Relaxed structures: P63/mcm Nb5N6(0001) on P63/mmc Ru(0001)

1 cell of Nb5N6(0001) on 4 of Ru(0001), with [2-1-10] along [11-20]; the film is strained by +3.8% and +3.8% in the plane and −2.5% along its normal. The learned potential PET-MAD placed the film on the substrate, for up to three pairs of terminations. DFT then relaxed up to 6 Å on each side of the interface, with the rest of the substrate held and the rest of the film rigid, and the same atoms of each slab alone.

The interface (18 N, 15 Nb and 24 Ru atoms), relaxed in r2SCAN+rVV10:
57
Lattice="5.3983 0 0 -2.6992 4.6751 0 0 0 40.96" pbc="T T F"
Ru 0.001 1.557 6.735
Ru 2.7 1.557 6.735
Ru -1.349 3.895 6.735
Ru 1.35 3.895 6.735
Ru 1.35 0.779 8.787
Ru 4.049 0.779 8.787
Ru 0 3.117 8.787
Ru 2.699 3.117 8.787
Ru -0.001 1.557 10.938
Ru 2.699 1.557 10.938
Ru -1.35 3.895 10.938
Ru 1.349 3.895 10.938
Ru 1.343 0.781 13.078
Ru 4.043 0.774 13.068
Ru 0 3.125 13.069
Ru 2.686 3.124 13.07
Ru -0.015 1.567 15.178
Ru 2.711 1.563 15.18
Ru -1.348 3.883 15.184
Ru 1.345 3.897 15.218
Ru 1.349 0.788 17.204
Ru 4.031 0.775 17.264
Ru 0.002 3.105 17.267
Ru 2.7 3.131 17.262
Nb 1.346 0.753 19.686
N 3.046 0.77 20.709
N 0.48 2.214 20.71
N -2.186 3.946 20.71
Nb 4.863 0.725 21.961
Nb 2.263 2.391 21.961
Nb -0.391 3.811 21.961
N 3.122 0.791 23.281
N 0.423 2.269 23.282
N -2.206 3.867 23.28
Nb 1.346 0.75 24.359
Nb 4.043 2.307 24.542
N -0.407 0.807 25.725
N 2.274 2.245 25.724
N -0.524 3.877 25.723
Nb 3.18 0.718 27.025
Nb 0.462 2.357 27.028
Nb 3.101 3.859 27.027
N -0.407 0.81 28.329
N 2.273 2.244 28.328
N -0.522 3.876 28.329
Nb 1.349 0.748 29.559
Nb 4.045 2.307 29.562
N 3.101 0.797 30.802
N 0.432 2.243 30.802
N -2.188 3.882 30.8
Nb 4.864 0.738 32.089
Nb 2.282 2.387 32.088
Nb -0.398 3.798 32.089
N 3.071 0.762 33.404
N 0.481 2.237 33.409
N -2.202 3.926 33.403
Nb 1.35 0.748 34.234

The strained slab of P63/mcm Nb5N6(0001) alone (18 N and 15 Nb atoms), relaxed in r2SCAN+rVV10:
33
Lattice="5.3983 0 0 -2.6992 4.6751 0 0 0 28" pbc="T T F"
Nb 1.356 0.76 6.754
N 3.073 0.78 7.623
N 0.482 2.238 7.623
N -2.186 3.938 7.622
Nb 4.86 0.738 8.932
Nb 2.283 2.415 8.934
Nb -0.377 3.811 8.936
N 3.105 0.804 10.23
N 0.44 2.257 10.231
N -2.186 3.896 10.23
Nb 1.347 0.753 11.382
Nb 4.046 2.308 11.526
N -0.398 0.817 12.699
N 2.282 2.254 12.698
N -0.516 3.886 12.697
Nb 3.188 0.727 13.999
Nb 0.471 2.366 14.001
Nb 3.109 3.868 14
N -0.398 0.819 15.303
N 2.282 2.253 15.302
N -0.513 3.885 15.303
Nb 1.357 0.757 16.533
Nb 4.054 2.317 16.536
N 3.11 0.806 17.776
N 0.44 2.252 17.776
N -2.179 3.891 17.774
Nb 4.873 0.747 19.062
Nb 2.291 2.396 19.062
Nb -0.389 3.807 19.063
N 3.08 0.771 20.378
N 0.49 2.247 20.382
N -2.193 3.936 20.377
Nb 1.359 0.757 21.208
